Relaxed structures: Pm-3m TmTl(110) on Im-3m Cs(110)

4 cells of TmTl(110) on 3 of Cs(110), with [1-10] along [1-1-1]; the film is strained by +1.8% and +1.8% in the plane and −1.7% along its normal. The learned potential PET-MAD placed the film on the substrate, for up to three pairs of terminations. DFT then relaxed up to 6 Å on each side of the interface, with the rest of the substrate held and the rest of the film rigid, and the same atoms of each slab alone.

The interface (9 Cs, 20 Tl and 20 Tm atoms), relaxed in r2SCAN+rVV10:
49
Lattice="5.3352 0 0 0 15.0902 0 0 0 36" pbc="T T F"
Cs 0.001 -0.001 6.505
Cs 3.558 5.029 6.505
Cs 1.78 10.059 6.505
Cs 1.778 2.515 10.855
Cs 0 7.545 10.855
Cs 3.557 12.575 10.855
Cs 0.331 0.31 15.276
Cs 4.673 4.962 15.285
Cs 0.458 9.711 15.278
Tl 0.309 3.046 18.481
Tl 0.316 6.818 18.488
Tl 0.315 14.341 18.747
Tl 0.314 10.606 18.776
Tm 2.984 12.481 18.828
Tm 2.983 1.214 18.86
Tm 2.938 4.927 18.905
Tm 2.991 8.642 18.861
Tm 0.314 1.185 21.396
Tl 2.988 3.05 21.435
Tm 0.304 4.928 21.368
Tl 2.989 6.806 21.436
Tm 0.316 8.672 21.403
Tl 2.98 10.58 21.433
Tm 0.314 12.478 21.444
Tl 2.979 14.373 21.431
Tm 2.981 1.157 24.001
Tl 0.313 3.043 24.001
Tm 2.981 4.93 24.001
Tl 0.313 6.816 24.001
Tm 2.981 8.702 24.001
Tl 0.313 10.589 24.001
Tm 2.981 12.475 24.001
Tl 0.313 14.361 24.001
Tm 0.313 1.158 26.639
Tl 2.984 3.043 26.64
Tm 0.313 4.931 26.639
Tl 2.984 6.815 26.64
Tm 0.313 8.704 26.639
Tl 2.984 10.588 26.64
Tm 0.313 12.476 26.639
Tl 2.984 14.36 26.64
Tm 2.976 1.148 29.298
Tm 2.976 4.921 29.298
Tm 2.976 8.693 29.298
Tm 2.976 12.466 29.298
Tl 0.306 3.034 29.408
Tl 0.306 6.807 29.408
Tl 0.306 10.58 29.408
Tl 0.306 14.352 29.408

The strained slab of Pm-3m TmTl(110) alone (20 Tl and 20 Tm atoms), relaxed in r2SCAN+rVV10:
40
Lattice="5.3352 0 0 0 15.0902 0 0 0 24" pbc="T T F"
Tl 0.318 3.039 6.682
Tl 0.315 6.814 6.689
Tl 0.315 10.584 6.68
Tl 0.318 14.357 6.689
Tm 2.985 1.158 6.834
Tm 2.984 4.924 6.832
Tm 2.983 8.7 6.834
Tm 2.984 12.468 6.835
Tm 0.308 1.156 9.421
Tl 2.977 3.042 9.418
Tm 0.312 4.927 9.419
Tl 2.981 6.812 9.418
Tm 0.315 8.701 9.421
Tl 2.981 10.585 9.418
Tm 0.312 12.472 9.42
Tl 2.977 14.36 9.418
Tm 2.978 1.155 12.002
Tl 0.311 3.042 12.002
Tm 2.978 4.928 12.002
Tl 0.311 6.814 12.002
Tm 2.978 8.7 12.002
Tl 0.311 10.587 12.002
Tm 2.978 12.473 12.002
Tl 0.311 14.359 12.002
Tm 0.31 1.157 14.64
Tl 2.982 3.041 14.641
Tm 0.31 4.929 14.64
Tl 2.982 6.813 14.641
Tm 0.31 8.702 14.64
Tl 2.982 10.586 14.641
Tm 0.31 12.474 14.64
Tl 2.982 14.358 14.641
Tm 2.974 1.146 17.298
Tm 2.974 4.919 17.298
Tm 2.974 8.691 17.298
Tm 2.974 12.464 17.298
Tl 0.304 3.033 17.408
Tl 0.304 6.805 17.408
Tl 0.304 10.578 17.408
Tl 0.304 14.35 17.408
